Relaxed point defects in Zn2InCuSe4 (I-4)

Each is one defect in a periodic cell, named by the atoms that it adds and removes. Nearby atoms may have rearranged, and its site needn't be the most stable one. Unless it was free, the lattice is the bulk crystal's, which may come from another functional.

One Se vacancy (Cu6In6Se23Zn12, charge +2), loosely relaxed in r2SCAN+rVV10:
47
Lattice="2.857 -8.5709 -5.7066 2.857 8.5709 -5.7066 8.5709 -2.857 5.7066" pbc="T T T"
Zn 5.752 -2.874 -8.522
Se 7.245 1.447 -7.256
Se 7.249 -4.257 -7.196
Se 4.206 -1.486 -7.236
Se 9.926 -1.449 -7.222
Se 4.223 4.203 -7.246
Zn 8.539 -2.79 -5.758
In 5.709 0.026 -5.761
Zn 2.915 -8.53 -5.714
In 5.671 -5.684 -5.719
Zn 2.862 -2.829 -5.694
Zn 8.558 2.81 -5.742
Zn 2.885 2.886 -5.731
In 5.698 5.663 -5.719
Se 7.167 -7.163 -4.193
Se 4.221 -4.191 -4.196
Se 9.829 -4.16 -4.172
Se 7.116 -1.533 -4.203
Se 12.906 -1.534 -4.21
Se 4.213 1.475 -4.22
Se 9.969 1.52 -4.203
Se 7.262 4.204 -4.208
Se 4.242 7.203 -4.214
Zn 8.892 -0.338 -3.2
Cu 5.432 3.177 -3.232
Cu 5.728 -8.591 -2.908
Zn 2.879 -5.745 -2.876
Cu 11.418 -2.883 -2.883
Zn 8.572 -5.755 -2.785
Cu 5.713 -2.922 -2.831
Zn 2.838 -0.005 -2.845
Zn 8.575 5.736 -2.813
Se 10.146 4.343 -1.555
Se 10.116 -7.08 -1.504
Se 7.054 -4.362 -1.502
Se 4.362 -1.412 -1.542
Se 10.092 -1.41 -1.462
Se 1.361 1.401 -1.533
In 8.617 -8.561 -0.023
In 8.534 -2.896 0.004
Zn 5.349 -0.321 0.305
In 8.92 3.31 0.401
Se 10.041 -4.366 1.516
Se 7.121 -1.327 1.528
Se 10.05 1.328 1.521
Cu 8.62 -5.75 2.846
Cu 8.578 0.025 2.874

One Se vacancy (Cu6In6Se23Zn12, charge -2), loosely relaxed in r2SCAN+rVV10:
47
Lattice="2.857 -8.5709 -5.7066 2.857 8.5709 -5.7066 8.5709 -2.857 5.7066" pbc="T T T"
Zn 5.652 -2.863 -8.607
Zn 5.72 2.861 -8.522
Se 7.236 -4.149 -7.17
Se 4.193 -1.438 -7.212
Se 9.948 -1.441 -7.186
Se 7.286 1.465 -7.234
Se 4.161 4.188 -7.178
Zn 2.893 -8.513 -5.698
In 5.815 -5.766 -5.706
Zn 2.888 -2.898 -5.735
In 5.797 -0.05 -5.692
In 5.66 5.699 -5.695
Zn 8.658 -2.829 -5.584
In 11.341 0.086 -5.589
Zn 8.635 2.817 -5.65
Se 7.411 -7.308 -4.387
Se 10.07 -4.289 -4.291
Se 4.281 -4.261 -4.219
Se 12.901 -1.478 -4.18
Se 4.27 1.471 -4.183
Se 7.256 4.26 -4.178
Se 4.258 7.263 -4.161
Se 7.255 -1.461 -4.105
Se 9.784 1.437 -4.011
Cu 5.494 3.156 -3.087
Cu 5.867 -8.508 -2.947
Zn 8.64 -5.708 -2.948
Cu 5.752 -2.892 -2.888
Cu 11.371 -2.833 -2.873
Cu 11.377 2.829 -2.868
Zn 2.864 -0.055 -2.834
Zn 7.907 0.104 -2.095
Se 10.062 -7.136 -1.486
Se 7.102 -4.392 -1.513
Se 4.322 -1.484 -1.522
Se 10 -1.351 -1.501
Se 1.404 1.414 -1.527
Se 10.2 4.411 -1.485
In 8.308 2.59 -0.603
Zn 6.102 -0.058 -0.472
In 8.596 -2.892 0.028
Zn 11.336 -0.024 0.081
Se 9.971 1.434 1.438
Se 10.076 -4.439 1.507
Se 7.108 -1.341 1.475
Cu 8.606 0.013 2.81
Zn 5.826 -2.805 2.943

One Se vacancy (Cu6In6Se23Zn12, charge -1, atomic moments summing to 0.6 μB), relaxed in r2SCAN+rVV10:
47
Lattice="2.857 -8.5709 -5.7066 2.857 8.5709 -5.7066 8.5709 -2.857 5.7066" pbc="T T T"
Zn 5.667 -2.836 -8.61
Zn 5.728 2.848 -8.535
Se 7.212 -4.159 -7.168
Se 4.193 -1.442 -7.205
Se 9.934 -1.434 -7.196
Se 7.286 1.459 -7.241
Se 4.205 4.226 -7.197
In 5.778 -5.78 -5.711
Zn 2.888 -2.906 -5.722
Zn 14.254 -2.855 -5.711
In 5.792 -0.037 -5.696
Zn 8.627 2.817 -5.667
Zn 8.63 -2.814 -5.614
In 11.337 0.066 -5.586
Se 7.402 -7.305 -4.383
Se 10.027 -4.29 -4.289
Se 4.287 -4.258 -4.212
Se 12.892 -1.491 -4.181
Se 4.264 1.481 -4.199
Se 7.246 4.254 -4.199
Se 4.256 7.26 -4.194
Se 7.249 -1.439 -4.081
Se 9.782 1.45 -4.017
Cu 5.463 3.184 -3.118
Cu 5.839 -8.523 -2.962
Zn 8.622 -5.73 -2.92
Cu 5.754 -2.894 -2.887
Cu 11.373 -2.858 -2.887
Cu 11.375 2.833 -2.86
Zn 2.874 -0.039 -2.837
Zn 8.059 0.154 -2.192
Se 10.056 -7.14 -1.473
Se 7.105 -4.388 -1.513
Se 4.415 -1.404 -1.528
Se 10.01 -1.354 -1.508
Se 1.368 1.368 -1.515
Se 10.076 4.33 -1.484
Zn 6.127 0.041 -0.375
In 8.303 2.529 -0.411
In 8.62 -2.916 0.028
In 2.864 -2.826 -0.015
Zn 11.387 -0.007 0.036
Se 10.083 -4.442 1.532
Se 7.137 -1.34 1.466
Se 10 1.393 1.461
Cu 8.6 0.007 2.837
Zn 5.784 -2.806 2.906

One Zn vacancy (Cu6In6Se24Zn11, charge -2), relaxed in r2SCAN+rVV10:
47
Lattice="2.857 -8.5709 -5.7066 2.857 8.5709 -5.7066 8.5709 -2.857 5.7066" pbc="T T T"
Zn 5.806 -2.829 -8.626
Cu 8.531 -0.087 -8.609
Zn 5.621 2.816 -8.604
Se 7.22 -4.257 -7.204
Se 4.211 -1.5 -7.231
Se 9.927 -1.477 -7.208
Se 7.225 1.473 -7.242
Se 4.209 4.262 -7.212
In 5.639 -5.781 -5.783
Zn 8.584 -2.871 -5.71
In 5.71 -0.001 -5.74
Zn 8.555 2.847 -5.711
In 11.475 -0.076 -5.633
In 5.652 5.778 -5.639
Se 12.994 -1.589 -4.275
Se 4.146 7.298 -4.283
Se 7.169 -7.227 -4.198
Se 4.235 -4.226 -4.203
Se 9.966 -4.218 -4.196
Se 7.189 -1.509 -4.205
Se 4.243 1.504 -4.214
Se 9.955 1.513 -4.206
Se 7.192 4.212 -4.213
Zn 8.584 -5.74 -2.856
Cu 5.705 -2.863 -2.864
Cu 11.482 -2.807 -2.904
Zn 8.578 0.006 -2.853
Cu 5.723 2.856 -2.864
Zn 2.805 0.067 -2.81
Cu 11.357 2.904 -2.803
Zn 8.612 5.631 -2.784
Se 10.076 -7.128 -1.502
Se 7.069 -4.336 -1.511
Se 4.352 -1.387 -1.515
Se 10.084 -1.396 -1.509
Se 7.074 1.382 -1.497
Se 1.268 1.279 -1.436
Se 10.167 4.433 -1.42
In 8.654 2.918 -0.07
Zn 11.424 -5.724 -0.001
In 8.563 -2.854 0.021
Zn 5.699 -0.004 0.001
Zn 11.428 0.025 -0.005
Se 10.046 -4.375 1.517
Se 7.077 -1.348 1.521
Se 10.039 1.349 1.51
Cu 8.638 -0.058 2.885

One Zn vacancy (Cu6In6Se24Zn11, charge -1, atomic moments summing to 0.8 μB), relaxed in r2SCAN+rVV10:
47
Lattice="2.857 -8.5709 -5.7066 2.857 8.5709 -5.7066 8.5709 -2.857 5.7066" pbc="T T T"
Zn 5.788 -2.824 -8.627
Cu 8.536 -0.082 -8.589
Zn 5.638 2.817 -8.619
Se 7.213 -4.257 -7.21
Se 4.205 -1.497 -7.222
Se 9.933 -1.494 -7.222
Se 7.222 1.473 -7.229
Se 4.202 4.255 -7.215
In 5.64 -5.776 -5.78
Zn 8.574 -2.875 -5.713
In 5.704 -0.004 -5.729
Zn 8.56 2.851 -5.71
In 5.657 5.778 -5.656
In 11.474 -0.076 -5.647
Se 12.976 -1.592 -4.262
Se 4.168 7.295 -4.264
Se 7.169 -7.232 -4.199
Se 4.241 -4.218 -4.201
Se 9.97 -4.212 -4.202
Se 7.187 -1.513 -4.206
Se 4.241 1.508 -4.206
Se 9.964 1.517 -4.206
Se 7.183 4.207 -4.216
Zn 8.588 -5.74 -2.874
Cu 5.708 -2.86 -2.855
Cu 11.481 -2.805 -2.886
Zn 8.576 0.008 -2.867
Cu 5.725 2.858 -2.854
Zn 2.796 0.075 -2.815
Cu 11.35 2.909 -2.791
Zn 8.63 5.632 -2.832
Se 10.081 -7.128 -1.501
Se 7.07 -4.342 -1.515
Se 4.351 -1.382 -1.518
Se 10.082 -1.389 -1.514
Se 7.072 1.38 -1.501
Se 1.257 1.269 -1.41
Se 10.16 4.439 -1.414
In 8.642 2.909 -0.07
Zn 11.423 -5.722 0.005
In 8.569 -2.859 0.007
Zn 5.702 -0.003 -0.001
Zn 11.427 0.018 -0.001
Se 10.038 -4.374 1.521
Se 7.099 -1.342 1.51
Se 10.036 1.345 1.511
Cu 8.652 -0.058 2.902

One In vacancy (Cu6In5Se24Zn12, charge -3), relaxed in r2SCAN+rVV10:
47
Lattice="2.857 -8.5709 -5.7066 2.857 8.5709 -5.7066 8.5709 -2.857 5.7066" pbc="T T T"
Zn 5.715 0.003 -11.391
Cu 8.513 0.086 -8.493
Zn 5.838 2.783 -8.475
Zn 5.606 -2.775 -8.444
Se 7.237 -4.239 -7.233
Se 9.919 -1.476 -7.216
Se 4.21 4.221 -7.217
Se 4.356 -1.329 -7.063
Se 7.082 1.339 -7.081
Zn 2.954 -2.746 -5.802
Zn 8.49 2.751 -5.817
In 5.713 -5.674 -5.715
In 11.426 0 -5.697
In 5.701 5.715 -5.712
Zn 8.463 -2.786 -5.622
Zn 2.952 2.773 -5.609
Se 7.06 -1.377 -4.354
Se 4.369 1.37 -4.351
Se 7.185 -7.232 -4.211
Se 4.217 -4.197 -4.203
Se 9.961 -4.186 -4.207
Se 12.9 -1.511 -4.181
Se 9.931 1.505 -4.202
Se 7.193 4.184 -4.215
Se 4.241 7.222 -4.18
Cu 5.802 -2.815 -2.956
Zn 2.943 0.112 -2.959
Zn 8.574 -5.702 -2.87
Zn 8.501 -0.144 -2.95
Cu 5.621 2.799 -2.939
Zn 8.549 5.706 -2.862
Cu 11.487 -2.944 -2.772
Se 10.083 -7.08 -1.502
Se 7.052 -4.337 -1.515
Se 4.361 -1.398 -1.535
Se 10.095 -1.367 -1.512
Se 1.357 1.374 -1.508
Se 7.073 1.383 -1.546
Se 10.073 4.32 -1.502
In 8.603 -2.871 -0.035
Zn 5.71 0.009 -0.047
In 8.551 2.823 0.014
Se 10.057 -4.366 1.51
Se 7.098 -1.352 1.487
Se 10.077 1.355 1.513
Cu 8.579 -5.733 2.837
Cu 8.578 0.011 2.843

One In vacancy (Cu6In5Se24Zn12, charge -2, atomic moments summing to 0.8 μB), relaxed in r2SCAN+rVV10:
47
Lattice="2.857 -8.5709 -5.7066 2.857 8.5709 -5.7066 8.5709 -2.857 5.7066" pbc="T T T"
Zn 5.718 0.002 -11.396
Zn 5.591 -2.783 -8.475
Cu 8.506 0.101 -8.486
Zn 5.844 2.771 -8.48
Se 7.22 -4.238 -7.241
Se 9.913 -1.467 -7.219
Se 4.223 4.223 -7.226
Se 4.358 -1.336 -7.057
Se 7.069 1.32 -7.055
Zn 2.947 -2.755 -5.799
Zn 8.483 2.753 -5.819
In 5.705 -5.686 -5.717
Zn 8.477 -2.793 -5.658
In 5.694 5.715 -5.702
Zn 2.961 2.787 -5.641
Se 7.072 -1.409 -4.333
Se 4.365 1.394 -4.329
Se 7.181 -7.229 -4.207
Se 4.22 -4.202 -4.201
Se 9.964 -4.176 -4.207
Se 12.901 -1.512 -4.182
Se 9.941 1.518 -4.208
Se 7.19 4.183 -4.211
Se 4.237 7.225 -4.176
Zn 8.511 -0.107 -2.964
Zn 2.944 0.094 -2.954
Zn 8.574 -5.698 -2.874
Cu 5.802 -2.816 -2.942
Cu 5.623 2.803 -2.921
Zn 8.55 5.709 -2.869
Cu 11.491 -2.943 -2.764
Se 10.08 -7.077 -1.505
Se 7.048 -4.335 -1.517
Se 4.357 -1.404 -1.524
Se 10.094 -1.371 -1.519
Se 1.359 1.371 -1.516
Se 7.075 1.383 -1.535
Se 10.077 4.325 -1.509
In 8.572 -8.567 0.007
In 8.596 -2.871 -0.025
Zn 5.708 0.004 -0.036
In 8.565 2.832 0.006
Se 10.058 -4.369 1.505
Se 7.1 -1.349 1.49
Se 10.071 1.336 1.501
Cu 8.587 -5.73 2.843
Cu 8.575 0.014 2.854

One interstitial Se atom (Cu6In6Se25Zn12, charge -2), loosely relaxed in r2SCAN+rVV10:
49
Lattice="2.857 -8.5709 -5.7066 2.857 8.5709 -5.7066 8.5709 -2.857 5.7066" pbc="T T T"
Se 6.607 -1.513 -9.762
Zn 5.369 -2.99 -8.416
Cu 8.188 -0.244 -8.388
Se 7.089 -4.249 -7.273
Se 9.894 -1.532 -7.191
Se 7.232 1.536 -7.165
Se 4.304 4.431 -7.137
Se 4.168 -1.413 -6.996
In 5.912 -6.101 -5.688
Zn 8.651 -3.086 -5.7
Zn 14.206 -2.889 -5.698
Zn 2.905 3.07 -5.675
Zn 2.941 -2.951 -5.555
In 5.773 0.048 -5.604
Se 8.412 -6.16 -4.803
Se 4.472 -4.375 -4.277
Se 7.375 -1.521 -4.308
Se 10.042 1.605 -4.261
Se 7.125 4.331 -4.291
Se 13.051 -1.292 -4.207
Se 4.206 1.586 -4.221
Se 10.368 -3.759 -4.002
Cu 5.97 -2.984 -3.085
Zn 8.729 0.004 -2.991
Zn 2.91 -0.04 -2.898
Cu 5.698 2.961 -2.909
Zn 2.94 -5.526 -2.781
Cu 11.407 2.926 -2.769
Zn 8.987 -5.39 -2.672
Cu 11.788 -2.515 -2.627
Se 4.545 -1.52 -1.908
Se 7.17 1.366 -1.799
Se 1.299 1.28 -1.583
Se 10.201 -7.113 -1.455
Se 7.18 -4.301 -1.492
Se 9.949 4.336 -1.491
Se 10.164 -1.236 -1.447
Zn 5.756 0.018 -0.226
In 8.564 -8.565 -0.052
Zn 5.724 -5.606 0.018
In 8.661 -2.788 0.016
In 2.901 -2.403 0.045
In 8.291 2.904 0.048
Se 3.624 -0.033 0.985
Se 7.064 -1.33 1.41
Se 10.043 -4.401 1.513
Se 9.848 1.317 1.465
Zn 5.697 -2.828 2.786
Cu 8.531 -0.115 2.835

One interstitial Se atom (Cu6In6Se25Zn12, charge -1, atomic moments summing to 0.7 μB), loosely relaxed in r2SCAN+rVV10:
49
Lattice="2.857 -8.5709 -5.7066 2.857 8.5709 -5.7066 8.5709 -2.857 5.7066" pbc="T T T"
Se 6.714 -1.473 -9.813
Zn 5.473 -2.994 -8.458
Cu 8.205 -0.24 -8.331
Se 7.14 -4.261 -7.263
Se 9.913 -1.514 -7.186
Se 4.188 -1.447 -7.078
Se 7.227 1.544 -7.147
Se 4.308 4.416 -7.146
In 5.834 -6.003 -5.701
Zn 8.616 -3.005 -5.724
Zn 14.227 -2.843 -5.727
Zn 2.921 3.023 -5.715
Zn 2.949 -2.935 -5.582
In 5.746 0.037 -5.644
Se 8.344 -6.272 -4.715
Se 7.323 -1.509 -4.285
Se 7.144 4.331 -4.264
Se 4.427 -4.342 -4.24
Se 13.017 -1.347 -4.196
Se 4.22 1.575 -4.224
Se 10.045 1.601 -4.249
Se 10.251 -3.872 -4.07
Cu 5.916 -2.95 -3.033
Zn 8.717 0.011 -2.99
Zn 2.895 -0.012 -2.906
Cu 5.719 2.939 -2.917
Zn 2.911 -5.567 -2.78
Cu 11.697 -2.606 -2.69
Zn 8.925 -5.45 -2.593
Se 4.513 -1.478 -1.833
Se 7.172 1.38 -1.765
Se 1.297 1.316 -1.608
Se 7.151 -4.284 -1.472
Se 10.15 -1.268 -1.479
Se 10.004 4.347 -1.509
Se 10.21 -7.128 -1.441
Zn 5.788 -0.025 -0.242
In 8.57 -8.561 -0.027
Zn 5.732 -5.613 0.034
In 8.657 -2.786 0.021
In 2.923 -2.456 0.047
In 8.397 2.889 0.009
Se 3.621 0.155 1.071
Se 7.062 -1.323 1.421
Se 10.066 -4.389 1.498
Se 9.913 1.319 1.45
Zn 5.711 -2.825 2.808
Cu 8.54 -0.071 2.797
Cu 8.584 -5.652 2.913

One interstitial Zn atom (Cu6In6Se24Zn13, charge +2), relaxed in r2SCAN+rVV10:
49
Lattice="2.857 -8.5709 -5.7066 2.857 8.5709 -5.7066 8.5709 -2.857 5.7066" pbc="T T T"
Zn 5.808 -2.71 -8.409
Se 7.234 -4.218 -7.172
Se 4.171 -1.436 -7.17
Se 9.882 -1.429 -7.202
Se 7.21 1.465 -7.214
Se 4.217 4.248 -7.216
Zn 2.85 -8.483 -5.688
In 5.68 -5.707 -5.718
Zn 8.535 -2.782 -5.682
In 5.696 0.042 -5.686
Zn 8.555 2.823 -5.718
Zn 3.001 2.89 -5.66
In 5.694 5.721 -5.676
Se 7.157 -7.221 -4.209
Se 4.229 -4.213 -4.198
Se 7.146 -1.485 -4.167
Se 12.877 -1.475 -4.172
Se 9.983 1.542 -4.21
Se 7.213 4.202 -4.202
Se 4.218 7.264 -4.212
Se 9.873 -4.111 -4.126
Se 4.237 1.508 -4.116
Zn 8.578 0.034 -2.972
Cu 5.69 -8.554 -2.874
Zn 8.557 -5.753 -2.863
Cu 5.688 -2.864 -2.877
Cu 11.462 -2.862 -2.872
Cu 5.656 2.974 -2.914
Zn 2.869 -5.713 -2.84
Zn 2.814 0.004 -2.809
Cu 11.439 2.851 -2.842
Zn 8.454 5.658 -2.721
Se 10.094 -7.117 -1.565
Se 6.996 -4.389 -1.573
Se 4.33 -1.417 -1.535
Se 1.309 1.43 -1.546
Se 10.14 4.394 -1.536
Se 10.012 -1.357 -1.402
Se 7.129 1.423 -1.41
In 8.587 -8.553 -0.019
Zn 11.436 -5.77 -0.022
In 8.536 -3.116 0.001
Zn 5.557 -0.015 -0.024
Zn 8.561 0.03 0.104
In 8.589 3.147 0.057
Se 10.092 -4.431 1.537
Se 7.037 -1.439 1.45
Se 10.094 1.478 1.502
Cu 8.563 0.005 2.701

One interstitial Zn atom (Cu6In6Se24Zn13, charge +1, atomic moments summing to 0.7 μB), loosely relaxed in r2SCAN+rVV10:
49
Lattice="2.857 -8.5709 -5.7066 2.857 8.5709 -5.7066 8.5709 -2.857 5.7066" pbc="T T T"
Zn 5.813 -2.728 -8.416
Se 7.268 -4.216 -7.176
Se 4.178 -1.434 -7.188
Se 9.885 -1.431 -7.203
Se 7.205 1.461 -7.212
Se 4.209 4.23 -7.231
In 5.712 -5.699 -5.729
Zn 8.544 -2.787 -5.674
In 5.699 0.026 -5.672
Zn 8.529 2.822 -5.69
In 5.669 5.701 -5.676
Zn 3.017 2.869 -5.643
Se 7.172 -7.223 -4.213
Se 4.229 -4.221 -4.215
Se 7.123 -1.524 -4.18
Se 12.891 -1.483 -4.189
Se 9.963 1.518 -4.208
Se 7.192 4.208 -4.188
Se 4.218 7.267 -4.209
Se 4.252 1.482 -4.112
Se 9.786 -3.989 -4.004
Zn 8.536 0.002 -2.981
Cu 5.696 -8.549 -2.876
Zn 2.872 -5.719 -2.85
Zn 8.544 -5.725 -2.855
Cu 5.671 -2.881 -2.859
Cu 11.431 2.841 -2.86
Cu 5.691 2.919 -2.883
Cu 11.458 -2.808 -2.839
Zn 2.8 -0.018 -2.833
Zn 8.48 5.682 -2.749
Se 10.094 -7.116 -1.581
Se 10.174 4.437 -1.603
Se 6.972 -4.396 -1.534
Se 4.297 -1.437 -1.533
Se 1.34 1.427 -1.537
Se 7.086 1.355 -1.48
Se 9.99 -1.328 -1.382
Zn 5.565 -0.012 -0.068
Zn 11.43 -11.357 -0.018
In 8.588 -8.549 -0.023
Zn 11.442 -5.768 -0.041
In 8.527 -3.076 -0.006
Zn 8.572 0.15 0.11
In 8.583 3.2 0.129
Se 7.043 -1.41 1.436
Se 10.082 -4.439 1.5
Se 10.203 1.388 1.561
Cu 8.584 -0.007 2.701

One interstitial In atom (Cu6In7Se24Zn12, charge +3), loosely relaxed in r2SCAN+rVV10:
49
Lattice="2.857 -8.5709 -5.7066 2.857 8.5709 -5.7066 8.5709 -2.857 5.7066" pbc="T T T"
Zn 5.683 -2.883 -8.475
Se 4.062 3.985 -7.39
Se 7.226 -4.234 -7.191
Se 4.205 -1.447 -7.218
Se 7.244 1.449 -7.222
Se 9.97 -1.516 -7.094
In 5.38 5.5 -5.968
Zn 2.891 -8.518 -5.71
In 5.638 -5.619 -5.706
Zn 2.885 -2.783 -5.67
In 5.711 -0.023 -5.698
Zn 8.472 -2.896 -5.612
Se 7.244 -7.11 -4.208
Se 9.966 -4.172 -4.186
Se 12.882 -1.562 -4.225
Se 4.295 1.539 -4.188
Se 9.911 1.532 -4.227
Se 7.166 4.327 -4.249
Se 4.243 7.155 -4.224
Se 4.218 -4.149 -4.141
Se 7.146 -1.51 -4.141
Zn 2.916 -5.817 -2.954
Zn 8.616 -0.042 -2.882
Cu 5.71 2.98 -2.904
Cu 5.751 -8.562 -2.818
Zn 8.645 -5.626 -2.766
Cu 5.678 -2.818 -2.775
Cu 11.421 -2.844 -2.83
Zn 2.872 0.091 -2.842
Zn 8.753 5.582 -2.537
Se 7.184 1.536 -1.658
Se 10.12 -7.035 -1.472
Se 7.051 -4.303 -1.503
Se 10.044 -1.418 -1.49
Se 1.351 1.42 -1.496
Se 4.322 -1.375 -1.411
Se 10.26 4.189 -1.432
Zn 5.907 0.333 -0.131
Zn 5.738 -5.696 -0.044
In 8.57 -2.89 0.014
In 8.642 -8.472 0.052
Zn 11.366 -0.095 0.052
In 8.599 2.865 0.079
In 4.37 -1.434 1.406
Se 10.071 1.33 1.537
Se 10.083 -4.32 1.557
Se 7.102 -1.274 1.56
Cu 8.631 -5.774 2.739
Cu 8.586 0.065 2.916

One interstitial In atom (Cu6In7Se24Zn12, charge +1), loosely relaxed in r2SCAN+rVV10:
49
Lattice="2.857 -8.5709 -5.7066 2.857 8.5709 -5.7066 8.5709 -2.857 5.7066" pbc="T T T"
Zn 5.68 -2.837 -8.506
Cu 8.351 0.136 -8.487
Se 4.16 4.195 -7.262
Se 7.238 -4.213 -7.223
Se 4.188 -1.462 -7.174
Se 9.945 -1.494 -7.051
Se 7.154 1.56 -7.126
In 5.671 -5.657 -5.766
Zn 2.849 -2.855 -5.694
In 5.685 -0.004 -5.663
Zn 8.532 -2.902 -5.633
Se 7.225 -7.061 -4.219
Se 4.241 -4.193 -4.209
Se 9.981 -4.181 -4.159
Se 7.211 -1.487 -4.188
Se 12.906 -1.501 -4.166
Se 4.229 1.545 -4.196
Se 9.97 1.531 -4.189
Se 7.202 4.084 -4.199
Se 4.098 7.243 -4.204
Zn 2.871 -5.698 -2.886
Cu 5.755 -2.872 -2.925
Zn 2.866 0.006 -2.914
Zn 8.613 0.002 -2.868
Zn 8.629 -5.66 -2.782
Cu 11.451 -2.846 -2.828
Cu 5.693 2.853 -2.845
Zn 8.682 5.524 -2.769
Se 4.414 -1.378 -1.661
Se 7.144 1.451 -1.55
Se 10.104 -7.104 -1.506
Se 7.067 -4.312 -1.511
Se 10.1 -1.366 -1.52
Se 1.375 1.354 -1.513
Se 10.157 4.27 -1.428
In 2.813 -2.932 -0.124
Zn 5.856 0.063 -0.149
Zn 11.399 -11.339 0.006
Zn 5.785 -5.712 0.006
In 8.631 -2.883 -0.038
Zn 11.411 0.001 0.014
In 8.624 -8.517 0.061
In 8.59 2.852 0.086
Se 10.045 -4.382 1.509
Se 7.226 -1.365 1.517
Se 10.075 1.337 1.546
In 4.274 -1.279 1.585
Cu 8.583 -5.713 2.836
Cu 8.62 0.002 2.893

One interstitial In atom (Cu6In7Se24Zn12, charge +2, atomic moments summing to 0.8 μB), loosely relaxed in r2SCAN+rVV10:
49
Lattice="2.857 -8.5709 -5.7066 2.857 8.5709 -5.7066 8.5709 -2.857 5.7066" pbc="T T T"
Zn 5.686 -2.865 -8.486
Cu 8.54 0.049 -8.498
Se 4.096 4.063 -7.346
Se 7.24 -4.217 -7.202
Se 4.193 -1.46 -7.2
Se 7.209 1.484 -7.193
Se 9.96 -1.501 -7.065
In 5.484 5.554 -5.915
Zn 2.872 -8.512 -5.716
In 5.661 -5.629 -5.729
Zn 2.861 -2.82 -5.681
In 5.697 -0.013 -5.688
Zn 8.509 -2.886 -5.614
Se 7.241 -7.075 -4.206
Se 4.227 -4.164 -4.169
Se 9.977 -4.175 -4.175
Se 7.166 -1.5 -4.16
Se 12.9 -1.544 -4.209
Se 4.263 1.539 -4.193
Se 9.924 1.528 -4.211
Se 7.172 4.225 -4.233
Se 4.179 7.188 -4.218
Zn 2.901 -5.776 -2.932
Zn 2.874 0.047 -2.872
Zn 8.609 -0.029 -2.873
Cu 5.702 2.929 -2.886
Zn 8.635 -5.626 -2.772
Cu 5.706 -2.835 -2.831
Cu 11.44 -2.846 -2.834
Zn 8.712 5.581 -2.623
Se 7.165 1.504 -1.615
Se 10.106 -7.063 -1.489
Se 7.047 -4.31 -1.494
Se 4.356 -1.374 -1.515
Se 10.067 -1.403 -1.506
Se 1.373 1.394 -1.502
Se 10.212 4.225 -1.442
Zn 5.891 0.241 -0.116
Zn 5.728 -5.708 -0.013
In 8.591 -2.889 -0.005
Zn 11.378 -0.06 0.036
In 8.635 -8.493 0.062
In 8.596 2.863 0.076
Se 10.066 -4.348 1.536
In 4.347 -1.38 1.455
Se 7.177 -1.309 1.55
Se 10.074 1.336 1.54
Cu 8.605 -5.753 2.772
Cu 8.61 0.046 2.917

Se in place of one Cu atom (Cu5In6Se25Zn12, charge +1), relaxed in r2SCAN+rVV10:
48
Lattice="2.857 -8.5709 -5.7066 2.857 8.5709 -5.7066 8.5709 -2.857 5.7066" pbc="T T T"
Zn 5.634 -2.789 -8.662
Zn 5.71 2.836 -8.562
Se 4.165 -1.496 -7.233
Se 9.934 -1.454 -7.219
Se 7.184 1.422 -7.225
Se 4.153 4.161 -7.228
Se 7.06 -4.031 -7.079
Zn 8.6 2.739 -5.785
In 5.58 5.715 -5.785
In 5.629 -5.784 -5.706
In 5.622 0 -5.704
Zn 8.602 -2.749 -5.643
Se 7.393 4.4 -4.33
Se 7.176 -7.224 -4.216
Se 4.209 -4.223 -4.212
Se 9.916 -4.206 -4.207
Se 7.119 -1.507 -4.188
Se 12.902 -1.528 -4.207
Se 4.168 1.468 -4.211
Se 9.947 1.491 -4.21
Se 4.248 7.249 -4.202
Zn 8.636 -0.109 -2.959
Cu 5.728 -8.569 -2.855
Zn 8.559 -5.725 -2.856
Cu 5.678 -2.891 -2.866
Cu 11.434 -2.891 -2.891
Zn 2.819 -0.048 -2.93
Cu 11.415 2.805 -2.847
Se 6.255 3.33 -2.367
Se 1.325 1.349 -1.558
Se 10.08 -7.102 -1.541
Se 7.026 -4.36 -1.534
Se 10.066 -1.459 -1.545
Se 4.316 -1.431 -1.537
Se 10.111 4.315 -1.516
Se 7.24 1.162 -1.373
In 8.601 -8.563 -0.01
Zn 11.4 -5.729 -0.013
In 8.55 -2.908 -0.021
Zn 5.6 -0.1 0.032
Zn 11.383 -0.101 -0.011
In 8.601 2.907 0.033
Se 9.995 -4.433 1.496
Se 7.155 -1.301 1.477
Se 10.073 1.338 1.485
Cu 8.607 0.034 2.84
Zn 5.849 -2.734 2.928
Zn 8.568 -2.85 5.7

Se in place of one Zn atom (Cu6In6Se25Zn11, charge +1, atomic moments summing to 0.7 μB), relaxed in r2SCAN+rVV10:
48
Lattice="2.857 -8.5709 -5.7066 2.857 8.5709 -5.7066 8.5709 -2.857 5.7066" pbc="T T T"
Zn 5.716 -2.882 -8.555
Se 7.239 -4.257 -7.235
Se 4.19 -1.502 -7.227
Se 9.93 -1.526 -7.22
Se 7.393 1.259 -7.152
Se 3.997 4.408 -7.137
In 5.737 -5.778 -5.776
Zn 8.571 -2.884 -5.717
Zn 14.253 -2.852 -5.713
In 5.667 -0.063 -5.679
In 11.429 -0.052 -5.697
Zn 8.596 2.84 -5.691
Se 4.384 -4.039 -4.342
Se 7.198 -7.236 -4.213
Se 9.939 -4.224 -4.197
Se 12.872 -1.57 -4.19
Se 7.24 -1.499 -4.206
Se 4.24 1.519 -4.218
Se 9.965 1.491 -4.203
Se 7.163 4.177 -4.245
Se 4.198 7.23 -4.192
Cu 5.794 -8.683 -2.928
Cu 11.421 -2.873 -2.89
Cu 5.782 -2.805 -2.862
Zn 2.859 0.003 -2.868
Cu 5.723 2.846 -2.872
Zn 8.545 5.681 -2.899
Zn 8.566 -5.731 -2.842
Zn 8.584 0.015 -2.838
Se 3.203 -5.335 -2.453
Se 10.056 -7.141 -1.517
Se 7.048 -4.351 -1.519
Se 4.367 -1.38 -1.529
Se 10.064 -1.409 -1.519
Se 1.323 1.358 -1.531
Se 7.054 1.376 -1.52
Se 10.039 4.341 -1.511
Zn 11.324 -5.685 -0.06
In 8.532 -2.856 -0.012
In 2.853 -2.802 0.021
Zn 5.719 -0.008 -0.014
Zn 11.348 -0.045 0.028
In 8.555 2.84 -0.006
Se 10.031 -4.349 1.498
Se 7.073 -1.355 1.502
Se 10.021 1.34 1.527
Cu 8.48 -5.636 2.791
Cu 8.556 -0.023 2.838
